Relaxed point defects in Cu4ZnP10 (R3m)

Each is one defect in a periodic cell, named by the atoms that it adds and removes. Nearby atoms may have rearranged, and its site needn't be the most stable one. Unless it was free, the lattice is the bulk crystal's, which may come from another functional.

One Cu vacancy (Cu15P40Zn4, charge +1), relaxed in r2SCAN:
59
Lattice="0 8.4841 6.0131 7.3475 -4.2421 6.0131 7.3475 4.2421 -6.0131" pbc="T T T"
Cu 5.695 3.308 -2.186
Cu 8.96 3.304 -2.215
Cu 7.351 6.118 -2.163
P 5.709 9.429 -0.164
P 3.676 0.134 0.004
P 11.045 0.093 0.029
P 1.942 3.122 0.014
P 5.395 3.11 0.003
P 9.281 3.075 -0.048
P 12.74 3.107 0.01
Cu 3.693 6.361 -0.024
P 7.36 6.463 0.033
P 9.105 9.485 0.032
Zn 7.356 4.213 0.565
P 9.222 1.044 0.786
P 1.857 1.068 0.785
P 5.504 1.062 0.774
P 12.864 1.057 0.774
P 3.679 4.221 0.785
P 11.004 4.194 0.785
P 9.186 7.423 0.778
P 5.548 7.454 0.765
P 7.339 10.554 0.767
P 10.866 4.153 2.938
P 5.527 7.499 2.944
P 7.29 10.553 2.946
P 1.871 1.121 2.956
P 5.458 1.092 2.967
P 9.201 1.124 2.961
P 12.818 1.098 2.964
P 3.638 4.183 2.956
P 9.123 7.46 2.966
P 3.687 2.114 3.71
P 11.046 2.11 3.704
P 7.348 8.483 3.701
Cu 5.691 -0.94 3.831
Cu 8.957 -0.929 3.835
Cu 7.333 1.905 3.834
Cu 2.05 5.423 3.849
Cu 5.292 5.436 3.798
Cu 9.363 5.442 3.849
Cu 3.657 8.261 3.827
Cu 10.992 8.258 3.848
Cu 3.687 2.11 6.003
P 7.352 2.259 6.027
P 9.115 5.235 6.042
P 5.652 5.271 5.965
Cu 0.012 8.467 5.994
Cu 7.355 8.481 5.983
Zn 11.139 6.295 6.497
Zn 7.337 0.004 6.564
Zn 3.704 6.369 6.579
P 5.539 3.218 6.796
P 9.191 3.178 6.788
P 7.38 6.34 6.796
P 5.515 3.368 8.948
P 9.13 3.199 8.978
P 7.302 6.318 8.972
P 7.371 4.23 9.722

One Cu vacancy (Cu15P40Zn4, charge -1), loosely relaxed in r2SCAN:
59
Lattice="0 8.4841 6.0131 7.3475 -4.2421 6.0131 7.3475 4.2421 -6.0131" pbc="T T T"
Cu 5.708 3.299 -2.192
Cu 8.957 3.313 -2.201
Cu 7.319 6.099 -2.178
P 5.688 9.441 -0.087
P 3.671 0.129 0.004
P 11.031 0.118 -0.01
P 1.953 3.112 -0.006
P 5.396 3.119 0
P 9.313 3.096 -0.017
P 12.727 3.12 -0.008
P 7.338 6.479 0.017
P 9.08 9.491 0.018
Zn 7.369 4.223 0.531
P 1.854 1.071 0.789
P 5.497 1.069 0.778
P 9.21 1.058 0.78
P 12.848 1.068 0.777
P 3.67 4.219 0.788
P 11.004 4.212 0.815
P 9.175 7.426 0.77
P 5.532 7.455 0.792
P 7.333 10.572 0.79
P 1.867 1.114 2.975
P 5.441 1.102 2.969
P 9.223 1.105 2.968
P 12.769 1.087 2.97
P 3.644 4.19 2.974
P 11.072 4.197 2.977
P 9.128 7.45 2.964
P 5.551 7.474 2.973
P 7.327 10.544 2.971
P 3.662 2.128 3.707
P 10.998 2.149 3.69
P 7.347 8.483 3.704
Cu 5.714 -0.934 3.813
Cu 8.962 -0.93 3.818
Cu 7.338 1.886 3.816
Cu 5.284 5.435 3.812
Cu 9.429 5.414 3.813
Cu 2.052 5.459 3.837
Cu 11.035 8.221 3.81
Cu 3.669 8.254 3.825
Cu 3.681 2.117 6.008
Cu 11.026 2.125 5.992
P 7.333 2.262 6.009
P 5.649 5.235 5.996
P 9.088 5.233 6.004
Cu 7.346 8.485 5.996
Zn 7.342 0.001 6.52
Zn 11.098 6.32 6.476
Zn 3.701 6.353 6.548
P 5.528 3.213 6.828
P 9.174 3.182 6.786
P 7.364 6.343 6.792
P 5.57 3.18 8.99
P 9.119 3.243 8.98
P 7.334 6.307 8.979
P 7.318 4.249 9.703
Cu 7.343 4.238 12.006

One Zn vacancy (Cu16P40Zn3, charge -2), loosely relaxed in r2SCAN:
59
Lattice="0 8.4841 6.0131 7.3475 -4.2421 6.0131 7.3475 4.2421 -6.0131" pbc="T T T"
Cu 5.764 3.328 -2.129
Cu 8.874 3.357 -2.075
Cu 7.356 6.069 -2.118
P 3.675 0.138 -0.015
P 11 0.15 -0.005
P 1.946 3.116 0.01
P 12.701 3.12 -0.011
Cu 3.701 6.342 -0.023
P 5.624 9.464 0.005
P 9.058 9.467 -0.025
P 5.54 3.175 0.078
P 9.085 3.228 0.149
P 7.37 6.321 0.094
P 5.506 1.096 0.736
P 3.727 4.174 0.747
P 9.149 7.408 0.737
P 1.857 1.067 0.792
P 9.189 1.13 0.763
P 12.845 1.067 0.772
P 10.949 4.198 0.761
P 5.594 7.396 0.75
P 7.346 10.579 0.787
P 5.449 1.071 2.934
P 9.255 1.069 2.949
P 3.657 4.174 2.941
P 11.031 4.175 2.947
P 5.566 7.467 2.943
P 9.149 7.484 2.933
P 1.888 1.092 2.981
P 12.817 1.094 2.969
P 7.337 10.547 2.976
P 3.682 2.117 3.688
P 11.028 2.115 3.691
P 7.355 8.481 3.69
Cu 5.706 -0.951 3.813
Cu 8.948 -0.945 3.829
Cu 7.356 1.84 3.801
Cu 2.051 5.426 3.801
Cu 5.272 5.437 3.815
Cu 9.418 5.443 3.794
Cu 12.637 5.431 3.824
Cu 3.682 8.237 3.806
Cu 11.033 8.251 3.816
Cu 3.679 2.113 5.985
P 7.351 2.246 5.988
P 5.621 5.23 6.003
P 9.065 5.231 5.979
Cu 7.355 8.478 5.986
Zn 7.323 -0.017 6.534
Zn 3.661 6.362 6.522
Zn 11.022 6.369 6.517
P 5.539 3.186 6.791
P 9.192 3.175 6.761
P 7.348 6.33 6.79
P 5.567 3.218 8.977
P 9.138 3.216 8.954
P 7.326 6.292 8.976
P 7.356 4.234 9.704
Cu 7.348 4.239 12.006

One Zn vacancy (Cu16P40Zn3, charge -1, atomic moments summing to 0.7 μB), loosely relaxed in r2SCAN:
59
Lattice="0 8.4841 6.0131 7.3475 -4.2421 6.0131 7.3475 4.2421 -6.0131" pbc="T T T"
Cu 5.775 3.335 -2.119
Cu 7.358 6.052 -2.107
Cu 8.833 3.379 -2.028
P 3.679 0.138 -0.019
P 10.999 0.159 -0.002
P 1.938 3.128 0.014
P 12.696 3.115 -0.012
Cu 3.709 6.345 -0.019
P 5.599 9.473 0.012
P 9.058 9.464 -0.031
P 5.553 3.18 0.089
P 7.372 6.31 0.102
P 9.05 3.249 0.198
P 5.507 1.096 0.729
P 3.736 4.176 0.746
P 9.147 7.407 0.731
P 1.858 1.064 0.777
P 9.181 1.126 0.764
P 12.852 1.063 0.761
P 10.953 4.205 0.761
P 5.604 7.397 0.753
P 7.348 10.574 0.775
P 5.463 1.058 2.924
P 9.254 1.075 2.943
P 3.644 4.168 2.931
P 11.03 4.172 2.94
P 5.558 7.48 2.937
P 9.169 7.475 2.924
P 1.879 1.104 2.959
P 12.824 1.09 2.956
P 7.321 10.547 2.957
P 3.706 2.096 3.69
P 11.045 2.106 3.701
P 7.384 8.469 3.685
Cu 5.708 -0.959 3.815
Cu 8.953 -0.949 3.836
Cu 7.359 1.838 3.802
Cu 2.048 5.424 3.797
Cu 5.267 5.438 3.825
Cu 9.426 5.438 3.796
Cu 12.639 5.435 3.833
Cu 3.676 8.24 3.804
Cu 11.04 8.253 3.822
Cu 3.677 2.116 5.981
P 7.352 2.243 5.987
P 5.61 5.238 6.017
P 9.069 5.229 5.98
Cu 7.353 8.477 5.977
Zn 7.311 -0.016 6.543
Zn 3.65 6.366 6.535
Zn 11.005 6.385 6.546
P 5.539 3.181 6.783
P 9.192 3.173 6.753
P 7.355 6.333 6.782
P 9.142 3.21 8.943
P 5.563 3.224 8.963
P 7.325 6.293 8.962
P 7.368 4.228 9.697
Cu 7.351 4.233 11.993

One Zn vacancy (Cu16P40Zn3, charge +1, atomic moments summing to 0.6 μB), loosely relaxed in r2SCAN:
59
Lattice="0 8.4841 6.0131 7.3475 -4.2421 6.0131 7.3475 4.2421 -6.0131" pbc="T T T"
Cu 5.814 3.356 -2.078
Cu 7.346 6.031 -2.066
Cu 8.597 3.518 -1.984
P 3.688 0.138 -0.026
P 11.019 0.145 0.011
P 1.945 3.14 0
P 12.718 3.102 0
Cu 3.704 6.34 -0.023
P 5.598 9.463 0.001
P 9.069 9.453 -0.03
P 5.595 3.184 0.138
P 9.042 3.255 0.229
P 7.383 6.28 0.151
P 5.515 1.083 0.727
P 9.192 1.1 0.746
P 3.75 4.168 0.743
P 10.983 4.208 0.741
P 5.605 7.386 0.747
P 9.165 7.4 0.731
P 1.871 1.06 0.761
P 12.87 1.05 0.771
P 7.365 10.572 0.756
P 5.468 1.029 2.919
P 9.219 1.103 2.941
P 1.869 1.188 2.944
P 3.639 4.186 2.926
P 10.995 4.189 2.937
P 5.54 7.485 2.929
P 9.19 7.479 2.922
P 7.262 10.506 2.939
P 12.815 1.096 2.966
P 3.735 2.089 3.682
P 11.038 2.109 3.697
P 7.403 8.443 3.69
Cu 5.716 -0.983 3.826
Cu 8.946 -0.949 3.823
Cu 7.334 1.851 3.803
Cu 2.033 5.411 3.799
Cu 5.299 5.424 3.803
Cu 9.405 5.447 3.799
Cu 12.636 5.444 3.825
Cu 3.672 8.255 3.802
Cu 11.056 8.26 3.836
Cu 3.688 2.118 5.966
P 7.355 2.245 5.985
P 5.621 5.234 5.996
P 9.07 5.223 5.98
Cu 7.355 8.468 5.972
Zn 3.669 6.361 6.517
Zn 7.32 0.001 6.558
Zn 10.999 6.367 6.559
P 5.544 3.179 6.772
P 9.19 3.172 6.751
P 7.36 6.326 6.773
P 5.563 3.241 8.947
P 9.153 3.196 8.939
P 7.319 6.278 8.947
P 7.386 4.212 9.693
Cu 7.365 4.231 11.986

One P vacancy (Cu16P39Zn4, charge +1), relaxed in r2SCAN:
59
Lattice="0 8.4841 6.0131 7.3475 -4.2421 6.0131 7.3475 4.2421 -6.0131" pbc="T T T"
Cu 5.698 3.27 -2.219
Cu 8.912 3.315 -2.228
Cu 7.399 6.146 -2.181
P 3.679 0.142 -0.026
P 1.916 3.139 -0.024
P 5.392 3.105 -0.028
P 9.254 3.132 -0.028
P 12.737 3.086 -0.012
Cu 3.74 6.399 -0.008
P 7.347 6.554 0
P 9.02 9.452 -0.002
Cu 7.35 12.653 -0.008
P 11.046 0.064 0.056
Zn 7.311 4.286 0.53
P 5.604 7.624 0.731
P 7.221 10.425 0.731
P 12.874 1.042 0.782
P 1.863 1.063 0.767
P 5.525 1.051 0.753
P 9.236 1.093 0.758
P 3.689 4.219 0.766
P 11.008 4.194 0.756
P 9.211 7.41 0.773
P 1.907 1.113 2.941
P 5.498 1.064 2.942
P 10.924 4.107 2.948
P 3.671 4.159 2.941
P 5.558 7.536 2.884
P 7.28 10.509 2.884
P 9.313 1.052 2.957
P 12.871 1.088 2.966
P 9.146 7.446 2.969
Cu 12.538 5.486 3.391
Cu 9.139 -1.036 3.709
P 3.724 2.094 3.685
P 11.088 2.075 3.71
P 7.375 8.469 3.706
Cu 5.805 -0.956 3.825
Cu 7.407 1.803 3.819
Cu 2.053 5.366 3.831
Cu 5.26 5.479 3.79
Cu 3.688 8.277 3.797
Cu 9.463 5.452 3.886
Cu 11.031 8.171 3.882
Cu 3.708 2.102 5.983
P 7.371 2.279 5.993
P 5.591 5.27 5.989
Cu 7.386 8.462 6.001
P 9.142 5.253 6.074
Zn 3.619 6.373 6.545
Zn 7.315 0.023 6.565
P 5.547 3.219 6.767
P 9.209 3.178 6.795
P 7.345 6.304 6.777
Zn 10.199 6.84 7.487
P 9.166 3.155 8.98
P 5.58 3.33 8.959
P 7.411 6.258 8.977
P 7.419 4.206 9.723

One P vacancy (Cu16P39Zn4, charge -1), relaxed in r2SCAN:
59
Lattice="0 8.4841 6.0131 7.3475 -4.2421 6.0131 7.3475 4.2421 -6.0131" pbc="T T T"
Cu 5.04 2.902 -2.441
Cu 8.839 3.306 -2.188
Cu 7.323 6.007 -2.163
P 3.682 0.176 -0.134
P 1.956 3.114 -0.062
P 5.364 3.087 -0.135
P 9.279 3.052 -0.011
P 12.745 3.069 0.01
Cu 3.714 6.383 -0.001
P 7.312 6.534 0.01
P 9.019 9.49 0.01
Cu 7.352 12.681 -0.003
P 11.039 -0.039 0.084
Zn 7.31 4.223 0.433
P 5.51 1.061 0.736
P 9.242 1.011 0.795
P 12.84 1.004 0.789
P 1.879 1.061 0.768
P 3.696 4.206 0.768
P 11.008 4.178 0.768
P 9.183 7.425 0.757
P 5.556 7.598 0.757
P 7.219 10.478 0.757
P 1.886 1.093 2.948
P 5.474 1.083 2.939
P 3.672 4.185 2.947
P 5.447 7.622 2.92
P 7.146 10.563 2.921
P 12.789 0.926 2.991
P 9.269 0.96 2.998
P 10.924 4.083 2.962
P 9.109 7.467 2.958
P 1.921 7.552 2.992
Cu 12.513 5.503 3.413
Cu 3.683 9.034 3.572
Cu 9.525 -1.257 3.69
P 11.043 2.028 3.715
P 3.7 2.107 3.696
P 7.327 8.497 3.702
Cu 5.825 -0.927 3.843
Cu 7.391 1.787 3.842
Cu 2.133 5.501 3.849
Cu 5.23 5.542 3.826
Cu 9.47 5.473 3.891
Cu 11.014 8.153 3.893
Cu 3.7 2.108 5.999
P 7.388 2.276 6.023
P 5.671 5.287 6.003
Cu 7.367 8.471 5.995
P 9.228 5.308 6.096
Zn 3.671 6.406 6.445
Zn 7.356 -0.004 6.517
P 5.561 3.228 6.782
P 9.222 3.227 6.804
P 7.421 6.336 6.809
Zn 10.738 6.527 7.702
P 5.598 3.347 8.976
P 7.478 6.342 9.013
P 7.44 4.27 9.725

One P vacancy (Cu16P39Zn4, charge -3), loosely relaxed in r2SCAN:
59
Lattice="0 8.4841 6.0131 7.3475 -4.2421 6.0131 7.3475 4.2421 -6.0131" pbc="T T T"
P 5.528 5.292 -3.02
Cu 7.312 6.883 -2.46
Cu 5.101 2.966 -2.433
Cu 8.814 3.403 -2.156
P 3.645 0.174 -0.121
P 5.346 3.117 -0.119
P 7.294 6.582 -0.119
P 8.968 9.484 -0.122
P 9.318 3.102 0.009
P 12.876 3.149 0.044
P 1.854 3.173 -0.023
P 11.052 -0.038 0.083
Zn 7.317 4.276 0.361
P 5.483 1.074 0.733
P 9.161 7.439 0.71
P 9.26 1.039 0.786
P 1.853 1.099 0.775
P 12.831 1.066 0.782
P 3.65 4.212 0.773
P 11.083 4.194 0.785
P 5.543 7.577 0.75
P 7.229 10.501 0.751
P 5.437 1.106 2.937
P 9.121 7.461 2.924
P 5.458 7.577 2.918
P 7.187 10.576 2.919
P 9.281 1.01 2.991
P 1.749 1.211 2.969
P 3.502 4.246 2.968
P 11.174 4.196 2.995
P 1.852 7.418 2.989
Cu 13.41 4.985 3.246
Cu 1.373 5.079 3.552
Cu 3.657 8.947 3.577
Cu 9.455 -1.224 3.717
P 3.645 2.14 3.677
P 11.079 2.095 3.685
P 7.339 8.49 3.688
Cu 5.858 -0.89 3.861
Cu 7.373 1.739 3.867
Cu 5.137 5.513 3.861
Cu 9.616 5.504 3.905
Cu 11.066 8.01 3.901
Cu 3.684 2.107 5.978
Cu 11.04 2.148 5.994
P 5.65 5.226 6.027
Cu 7.366 8.483 5.994
Cu 14.678 8.459 6.004
P 7.385 2.128 6.062
P 9.229 5.296 6.1
Zn 3.629 6.372 6.376
P 5.574 3.147 6.793
P 9.174 3.2 6.792
P 7.405 6.321 6.793
Zn 7.46 -0.062 7.402
Zn 10.755 6.517 7.776
P 5.631 3.074 9.002
P 7.435 6.297 8.999
P 7.399 4.203 9.709

One P vacancy (Cu16P39Zn4, charge -2, atomic moments summing to 0.7 μB), loosely relaxed in r2SCAN:
59
Lattice="0 8.4841 6.0131 7.3475 -4.2421 6.0131 7.3475 4.2421 -6.0131" pbc="T T T"
P 5.537 5.304 -3.023
Cu 7.327 6.95 -2.482
Cu 5.051 2.942 -2.434
Cu 8.794 3.405 -2.142
P 3.643 0.181 -0.108
P 5.342 3.121 -0.113
P 7.288 6.592 -0.122
P 8.956 9.482 -0.123
P 9.326 3.098 0.024
P 12.873 3.144 0.048
P 1.869 3.164 -0.026
Cu 3.707 6.398 -0.016
Cu 7.333 12.677 -0.018
P 11.059 -0.031 0.093
Zn 7.318 4.277 0.36
P 5.498 1.071 0.728
P 9.164 7.436 0.711
P 9.258 1.029 0.79
P 1.84 1.089 0.774
P 12.856 1.057 0.775
P 3.653 4.223 0.775
P 11.089 4.209 0.778
P 5.551 7.609 0.752
P 7.205 10.473 0.754
P 5.42 1.113 2.928
P 9.111 7.466 2.923
P 5.444 7.596 2.923
P 7.168 10.578 2.925
P 9.292 1.001 2.997
P 1.74 1.211 2.972
P 11.186 4.196 2.991
P 3.496 4.253 2.972
P 1.851 7.404 2.989
Cu 13.434 4.969 3.234
Cu 1.319 5.029 3.531
Cu 3.654 9.008 3.581
Cu 9.519 -1.254 3.703
P 3.631 2.147 3.692
P 11.077 2.104 3.698
P 7.33 8.494 3.708
Cu 5.868 -0.878 3.865
Cu 7.369 1.721 3.864
Cu 5.122 5.531 3.872
Cu 9.628 5.51 3.908
Cu 11.062 7.995 3.91
Cu 3.687 2.117 5.983
P 5.653 5.226 6.037
Cu 7.372 8.468 6.007
P 7.387 2.128 6.06
P 9.232 5.287 6.104
Zn 3.628 6.375 6.372
P 5.576 3.145 6.792
P 9.184 3.186 6.788
P 7.413 6.312 6.807
Zn 7.461 -0.065 7.343
Zn 10.761 6.514 7.73
P 5.631 3.06 9.005
P 7.453 6.3 9.014
P 7.39 4.202 9.708

One interstitial Cu atom (Cu17P40Zn4, charge +1), relaxed in r2SCAN:
61
Lattice="0 8.4841 6.0131 7.3475 -4.2421 6.0131 7.3475 4.2421 -6.0131" pbc="T T T"
Cu 5.675 3.235 -2.243
Cu 8.973 3.361 -2.194
Cu 7.324 6.06 -2.182
P 3.641 0.203 -0.062
P 11.001 0.16 0.01
P 5.394 3.144 -0.021
P 9.269 3.197 0.008
P 12.75 3.158 -0.046
P 7.329 6.53 -0.011
P 5.641 9.523 -0.019
P 9.102 9.502 -0.013
P 1.909 3.199 0.056
Zn 7.31 4.296 0.582
P 5.494 1.081 0.729
P 12.875 1.101 0.709
P 1.84 1.128 0.773
P 9.171 1.145 0.751
P 3.688 4.257 0.786
P 11.034 4.251 0.761
P 9.176 7.442 0.752
P 5.525 7.486 0.769
P 7.38 10.602 0.766
Cu 10.975 -0.379 2.385
P 5.428 1.058 2.914
P 12.772 1.073 2.92
P 11.081 4.23 2.941
P 9.084 7.425 2.941
P 7.4 10.553 2.947
P 1.884 1.145 2.953
P 9.235 1.168 2.96
P 3.747 4.193 2.964
P 5.516 7.554 2.953
P 3.691 2.136 3.682
P 11.035 2.196 3.702
P 7.344 8.506 3.684
Cu 5.795 -0.948 3.782
Cu 9.02 -0.909 3.837
Cu 7.306 1.838 3.819
Cu 2.096 5.407 3.809
Cu 9.421 5.413 3.8
Cu 5.296 5.518 3.837
Cu 12.675 5.494 3.806
Cu 10.975 8.181 3.844
Cu 3.619 8.343 3.756
Cu 3.681 2.153 5.976
Cu 11.03 2.152 5.989
P 7.31 2.302 5.991
P 9.082 5.242 5.984
P 5.615 5.314 6.033
Cu 7.351 8.504 5.975
Zn 7.308 0.072 6.609
Zn 3.67 6.447 6.565
Zn 11.024 6.3 6.669
P 9.161 3.19 6.756
P 5.509 3.26 6.786
P 7.382 6.367 6.786
P 9.109 3.176 8.945
P 5.541 3.29 8.969
P 7.434 6.295 8.967
P 7.365 4.246 9.697
Cu 7.366 4.256 11.987

One interstitial Cu atom (Cu17P40Zn4, charge -3), loosely relaxed in r2SCAN:
61
Lattice="0 8.4841 6.0131 7.3475 -4.2421 6.0131 7.3475 4.2421 -6.0131" pbc="T T T"
P 9.06 5.425 -3.001
Cu 7.329 6.868 -2.379
Cu 5.864 3.399 -2.089
Cu 8.79 3.423 -2.051
P 9.044 9.441 -0.122
P 5.667 9.451 -0.129
P 11.041 0.145 -0.043
P 3.656 0.17 0.001
Cu 3.698 6.34 -0.031
P 7.35 6.368 -0.021
P 1.81 3.182 0.097
P 5.524 3.214 0.125
P 9.137 3.215 0.147
P 12.854 3.182 0.084
P 5.58 7.43 0.721
P 9.145 7.402 0.732
P 1.824 1.099 0.806
P 5.515 1.098 0.757
P 9.231 1.097 0.758
P 12.862 1.092 0.778
P 3.657 4.186 0.779
P 11.017 4.175 0.791
P 7.358 10.56 0.756
Zn 7.3 4.274 1.766
P 9.349 0.969 2.938
P 9.124 7.366 2.941
P 5.519 7.532 2.919
P 5.431 1.071 2.974
P 12.922 1.174 2.994
P 3.543 4.232 2.99
P 11.046 4.209 2.993
P 7.353 10.538 2.954
Cu 1.387 5.034 3.588
Cu 13.253 5.031 3.575
Cu 9.033 5.164 3.597
Cu 5.5 5.428 3.579
P 3.59 2.113 3.675
P 11.069 2.113 3.68
P 7.365 8.472 3.669
Cu 7.521 1.857 3.753
Cu 11.036 8.116 3.806
Cu 3.615 8.197 3.829
Cu 8.88 -0.972 3.898
Cu 5.816 -0.928 3.891
Cu 5.756 3.248 4.181
P 5.631 5.192 5.936
P 9.058 5.18 5.892
Cu 3.695 2.103 5.975
P 7.37 2.073 6.044
Cu 7.364 8.476 5.981
Zn 3.658 6.346 6.4
Zn 11.032 6.324 6.378
P 5.58 3.139 6.787
P 9.167 3.138 6.755
P 7.363 6.299 6.751
Zn 7.328 -0.039 7.589
P 5.579 3.064 8.989
P 9.104 3.067 8.97
P 7.325 6.234 8.952
P 7.346 4.168 9.692
Cu 7.345 4.233 11.996

One interstitial Zn atom (Cu16P40Zn5, charge +2), loosely relaxed in r2SCAN:
61
Lattice="0 8.4841 6.0131 7.3475 -4.2421 6.0131 7.3475 4.2421 -6.0131" pbc="T T T"
P 9.096 5.367 -3.044
Cu 5.746 3.272 -2.208
Cu 8.957 3.317 -2.185
Cu 7.263 6.206 -2.175
P 3.654 0.13 0.035
P 11.007 0.126 -0.001
P 1.971 3.117 0.004
P 5.442 3.109 -0.015
P 9.314 3.131 -0.002
P 12.76 3.094 -0.012
P 7.327 6.505 0.018
P 5.636 9.484 0
P 9.086 9.475 0.003
Zn 7.383 4.258 0.552
P 5.527 1.05 0.729
P 3.719 4.218 0.729
P 12.843 1.047 0.769
P 1.833 1.079 0.788
P 9.214 1.088 0.783
P 11.052 4.21 0.771
P 9.175 7.423 0.766
P 5.513 7.451 0.795
P 7.36 10.574 0.784
P 5.405 1.042 2.926
P 3.655 4.148 2.919
P 11.056 4.179 2.947
P 9.275 1.059 2.964
P 12.79 1.057 2.959
P 9.087 7.41 2.955
P 5.465 7.589 2.984
P 7.376 10.525 2.957
P 12.833 7.525 3.054
P 3.579 2.066 3.669
P 11.04 2.123 3.685
P 7.341 8.478 3.705
Cu 5.78 -0.958 3.818
Cu 9.04 -0.972 3.822
Cu 2.093 5.414 3.83
Cu 9.403 5.382 3.782
Cu 12.64 5.447 3.836
Cu 10.927 8.302 3.822
Cu 7.374 1.689 3.866
Cu 5.156 5.565 3.891
Cu 3.578 8.3 3.85
Zn 5.75 3.324 4.23
Cu 3.721 2.139 5.959
Cu 11.041 2.12 5.972
P 9.099 5.216 5.973
Cu 7.383 8.477 5.99
P 7.35 2.244 6.074
P 5.64 5.269 6.097
Zn 7.353 -0.049 6.578
Zn 3.649 6.373 6.615
Zn 11.037 6.362 6.558
P 9.21 3.181 6.781
P 7.42 6.346 6.798
P 5.519 3.209 6.896
P 9.087 3.178 8.97
P 7.407 6.287 8.978
P 7.341 4.24 9.724
Cu 7.345 4.229 12.01

One interstitial Zn atom (Cu16P40Zn5, charge -2), relaxed in r2SCAN:
61
Lattice="0 8.4841 6.0131 7.3475 -4.2421 6.0131 7.3475 4.2421 -6.0131" pbc="T T T"
Cu 9.544 2.948 -2.366
Cu 5.865 3.358 -2.164
Cu 7.365 5.924 -2.131
P 10.987 0.195 -0.121
P 12.709 3.142 -0.098
Cu 7.369 0.029 -0.033
P 1.991 3.063 -0.049
P 5.568 3.131 0.034
P 9.199 3.204 -0.035
P 5.62 9.45 0.023
P 9.054 9.5 0.049
P 7.335 6.288 0.073
P 3.745 4.182 0.639
P 12.82 1.097 0.734
P 1.914 1.011 0.764
P 5.491 1.043 0.762
P 9.206 1.151 0.76
P 10.983 4.229 0.762
P 5.566 7.38 0.798
P 9.09 7.409 0.788
P 7.307 10.606 0.817
Zn 7.36 4.196 1.531
P 3.718 4.145 2.841
P 12.771 1.112 2.933
P 1.91 0.949 2.967
P 5.531 1.058 2.974
P 9.114 1.21 2.962
P 10.875 4.26 2.968
P 5.589 7.31 2.999
P 9.164 7.401 2.996
P 12.781 7.552 3.017
P 7.456 10.543 3.002
Cu 5.183 -1.203 3.623
P 3.693 2.062 3.615
Cu 7.314 2.599 3.57
Cu 5.905 5.012 3.639
Cu 8.773 5.085 3.584
Cu 10.955 8.92 3.58
P 10.98 2.163 3.653
P 7.361 8.44 3.681
Cu 8.848 -0.841 3.816
Cu 2.048 5.419 3.784
Cu 12.494 5.509 3.875
Cu 3.685 8.035 3.885
Zn 3.784 4.51 5.189
P 7.361 2.256 5.884
P 9.064 5.236 5.893
Cu 7.34 -4.223 5.989
Cu 11.034 2.125 5.952
Cu 3.679 2.159 5.973
P 5.715 5.267 6.082
P 3.705 8.42 6.083
Zn 7.364 -0.015 6.402
Zn 11.01 6.406 6.418
P 9.172 3.185 6.739
P 5.613 3.205 6.839
P 7.431 6.39 6.816
Zn 3.704 6.432 7.695
P 9.092 3.223 8.946
P 7.226 6.361 9.006
P 7.307 4.262 9.702

One interstitial P atom (Cu16P41Zn4, charge +1), relaxed in r2SCAN:
61
Lattice="0 8.4841 6.0131 7.3475 -4.2421 6.0131 7.3475 4.2421 -6.0131" pbc="T T T"
Cu 9.014 3.279 -2.267
Cu 5.717 3.298 -2.217
Cu 7.352 6.132 -2.227
P 9.307 3.115 -0.072
P 3.68 0.131 -0.006
P 11.019 0.12 -0.007
P 1.968 3.149 0.005
P 5.463 3.138 -0.015
P 12.755 3.118 -0.014
P 7.365 6.434 -0.026
P 5.603 9.452 0.003
P 9.074 9.48 -0.007
P 5.529 1.081 0.744
P 9.21 1.082 0.748
P 11.024 4.209 0.747
P 9.175 7.405 0.742
P 1.876 1.093 0.761
P 12.856 1.059 0.752
P 3.736 4.227 0.775
Zn 7.434 4.204 0.809
P 5.562 7.382 0.772
P 7.337 10.551 0.769
P 1.889 1.098 2.945
P 5.472 1.096 2.945
P 9.207 1.129 2.941
P 12.798 1.095 2.944
P 10.997 4.191 2.937
P 9.143 7.441 2.943
P 3.651 4.198 2.972
P 5.547 7.452 2.969
P 7.338 10.539 2.952
P 7.258 4.302 3.125
P 3.705 2.129 3.691
Cu 7.341 2.136 3.723
P 11.015 2.127 3.68
Cu 9.187 5.3 3.708
P 7.361 8.448 3.689
Cu 5.688 -0.959 3.794
Cu 8.973 -0.91 3.823
Cu 5.486 5.308 3.812
Cu 2.047 5.437 3.82
Cu 12.641 5.415 3.819
Cu 3.674 8.22 3.824
Cu 11.025 8.282 3.8
Cu 3.684 2.115 5.978
Cu 11.033 2.119 5.976
P 7.33 2.259 6.009
P 9.055 5.244 5.994
Cu 7.36 8.474 5.977
P 5.52 5.293 6.107
Zn 7.35 -0.002 6.611
Zn 11.021 6.358 6.608
Zn 3.6 6.407 6.741
P 5.519 3.204 6.789
P 9.178 3.185 6.755
P 7.333 6.338 6.782
P 5.561 3.212 8.989
P 9.134 3.215 8.958
P 7.352 6.314 8.983
P 7.364 4.24 9.686
Cu 7.361 4.23 11.994
